Relaxed structures: R-3 ZnSnF6(01-12) on P3221 SiO2(10-10)

1 cell of ZnSnF6(01-12) on 1 of SiO2(10-10), with [2-1-10] along [1-210]; the film is strained by −1.9% and −2.5% in the plane and +0.4% along its normal. The learned potential PET-MAD placed the film on the substrate, for up to three pairs of terminations. DFT then relaxed up to 6 Å on each side of the interface, with the rest of the substrate held and the rest of the film rigid, and the same atoms of each slab alone.

The interface (30 F, 30 O, 15 Si, 5 Sn and 5 Zn atoms), relaxed in r2SCAN+rVV10:
85
Lattice="4.874 0 0 0 5.3827 0 0 0 53.76" pbc="T T F"
O 4.473 4.505 6.724
Si 4.843 3.753 7.975
O 4.135 2.419 8.518
O 1.075 4.196 9.071
O 2.128 1.178 9.662
Si 3.595 1.794 9.907
Si 1.16 5.38 10.183
O 4.555 0.599 10.414
O 3.562 2.972 11.01
O 1.696 4.76 11.566
Si 2.619 3.579 12.17
O 1.676 2.396 12.734
O 3.544 4.193 13.335
O 4.529 1.19 13.903
Si 1.132 1.794 14.129
Si 3.569 0 14.429
O 2.092 0.604 14.655
O 1.107 2.984 15.223
O 4.112 4.779 15.821
Si 0.173 3.588 16.389
O 4.112 2.398 16.958
O 1.107 4.193 17.556
O 2.092 1.19 18.124
Si 3.569 1.794 18.35
Si 1.132 0 18.65
O 4.529 0.604 18.876
O 3.544 2.984 19.444
O 1.675 4.779 20.042
Si 2.61 3.588 20.61
O 1.675 2.398 21.179
O 3.544 4.193 21.777
O 4.529 1.19 22.345
Si 1.132 1.794 22.571
Si 3.578 0 22.869
O 2.097 0.601 23.092
O 1.082 2.945 23.698
O 4.175 4.821 24.253
Si 0.277 3.692 24.874
O 4.239 2.71 25.746
O 1.393 4.36 25.837
O 2.185 1.403 26.518
Si 1.277 0.151 26.916
Si 3.672 1.864 26.987
O 4.615 0.538 27.128
F 1.908 4.993 28.29
O 3.582 2.632 28.384
F 0.002 0.542 29.86
F 0.909 3.206 29.901
Sn 4.061 2.304 30.261
Zn 1.589 4.947 30.486
F 2.451 1.286 30.806
F 3.269 4.001 30.893
F 4.698 2.053 32.135
F 0.827 4.74 32.308
F 3.194 0.073 33.497
F 2.391 2.785 33.495
Zn 4.037 1.793 34.036
Sn 1.595 4.479 34.099
F 0.775 0.791 34.661
F 4.856 3.5 34.653
F 2.339 4.252 35.896
F 3.286 1.563 35.956
F 0.764 2.32 37.197
F 4.852 5.026 37.189
Sn 4.031 1.334 37.774
Zn 1.594 4.026 37.775
F 2.419 0.354 38.349
F 3.212 3.028 38.357
F 4.776 1.106 39.592
F 0.849 3.8 39.653
F 2.415 1.88 40.885
F 3.201 4.556 40.893
Zn 4.031 0.88 41.471
Sn 1.594 3.571 41.471
F 4.867 2.585 42.054
F 0.785 5.266 42.057
F 2.402 3.321 43.245
F 3.348 0.62 43.421
F 0.737 1.438 44.643
F 4.85 4.058 44.641
Zn 1.638 3.107 45.066
Sn 4.034 0.39 45.278
F 3.118 2.079 45.819
F 2.39 4.755 45.757
F 4.79 0.186 47.01

The strained slab of R-3 ZnSnF6(01-12) alone (30 F, 5 Sn and 5 Zn atoms), relaxed in r2SCAN+rVV10:
40
Lattice="4.874 0 0 0 5.3827 0 0 0 32" pbc="T T F"
F 3.285 2.493 6.768
F 0.092 0.591 7.964
F 0.816 3.296 8.035
Sn 4.046 2.279 8.488
Zn 1.554 4.943 8.754
F 2.475 1.233 9.126
F 3.232 3.986 9.132
F 4.734 2.037 10.345
F 0.799 4.721 10.562
F 3.198 0.072 11.735
F 2.408 2.784 11.73
Zn 4.052 1.787 12.263
Sn 1.605 4.472 12.34
F 0.784 0.784 12.9
F 4.865 3.493 12.891
F 2.348 4.245 14.134
F 3.295 1.556 14.195
F 0.773 2.313 15.435
F 4.861 5.019 15.427
Sn 4.04 1.327 16.013
Zn 1.603 4.019 16.013
F 2.428 0.347 16.587
F 3.221 3.021 16.596
F 4.785 1.099 17.83
F 0.858 3.793 17.891
F 2.424 1.873 19.123
F 3.21 4.55 19.132
Zn 4.04 0.874 19.709
Sn 1.603 3.564 19.709
F 0.002 2.578 20.293
F 0.794 5.26 20.296
F 2.41 3.314 21.483
F 3.357 0.613 21.659
F 0.746 1.431 22.881
F 4.859 4.051 22.88
Zn 1.647 3.1 23.304
Sn 4.043 0.383 23.517
F 2.398 4.748 23.995
F 3.127 2.072 24.057
F 4.799 0.179 25.248

The interface (30 F, 30 O, 15 Si, 5 Sn and 5 Zn atoms), relaxed in r2SCAN+rVV10:
85
Lattice="4.874 0 0 0 5.3827 0 0 0 53.76" pbc="T T F"
O 0.984 3.945 7.133
O 2.753 0.761 7.371
Si 1.468 5.165 7.922
Si 3.839 1.584 8.14
O 0.406 1.032 8.228
O 3.558 2.802 9.084
O 1.97 4.863 9.486
Si 2.636 3.586 10.182
O 1.626 2.469 10.757
O 3.572 4.16 11.368
O 4.532 1.18 11.891
Si 1.129 1.802 12.136
Si 3.569 0 12.437
O 2.092 0.604 12.663
O 1.107 2.984 13.231
O 4.112 4.779 13.829
Si 0.173 3.588 14.397
O 4.112 2.398 14.966
O 1.107 4.193 15.563
O 2.092 1.19 16.132
Si 3.569 1.794 16.358
Si 1.132 0 16.658
O 4.529 0.604 16.884
O 3.544 2.984 17.452
O 1.675 4.779 18.05
Si 2.61 3.588 18.618
O 1.675 2.398 19.187
O 3.544 4.193 19.785
O 4.529 1.19 20.353
Si 1.132 1.794 20.579
Si 3.569 0 20.879
O 2.092 0.604 21.105
O 1.107 2.984 21.673
O 4.105 4.776 22.273
Si 0.201 3.617 22.845
O 4.176 2.421 23.466
O 1.172 4.282 23.949
O 2.183 1.224 24.744
Si 3.671 1.833 24.881
Si 1.203 5.377 25.138
O 4.615 0.625 25.384
O 3.721 3.064 25.935
O 1.657 4.622 26.487
Si 2.804 3.684 27.109
F 3.699 4.73 27.953
O 2.31 2.513 28.055
F 0.951 0.423 29.362
F 0.056 3.064 29.521
Sn 1.769 2.152 29.9
Zn 4.252 4.82 30.062
F 3.372 1.13 30.446
F 2.567 3.852 30.556
F 1.103 1.864 31.749
F 0.129 4.585 31.896
F 3.438 2.627 33.095
F 2.635 5.299 33.103
Zn 1.798 1.634 33.646
Sn 4.238 4.322 33.691
F 0.975 3.343 34.249
F 0.183 0.633 34.258
F 3.492 4.094 35.492
F 2.546 1.405 35.553
F 0.193 2.162 36.794
F 0.979 4.868 36.785
Sn 1.8 1.177 37.371
Zn 4.237 3.869 37.371
F 3.412 0.197 37.945
F 2.62 2.87 37.954
F 1.055 0.948 39.188
F 0.109 3.642 39.249
F 3.416 1.722 40.481
F 2.63 4.399 40.49
Zn 1.801 0.723 41.068
Sn 4.237 3.413 41.067
F 0.965 2.428 41.651
F 0.172 5.109 41.654
F 3.43 3.163 42.841
F 2.483 0.462 43.017
F 0.22 1.28 44.239
F 0.981 3.9 44.238
Zn 4.193 2.949 44.662
Sn 1.797 0.232 44.875
F 2.713 1.922 45.415
F 3.442 4.598 45.353
F 1.041 0.028 46.606
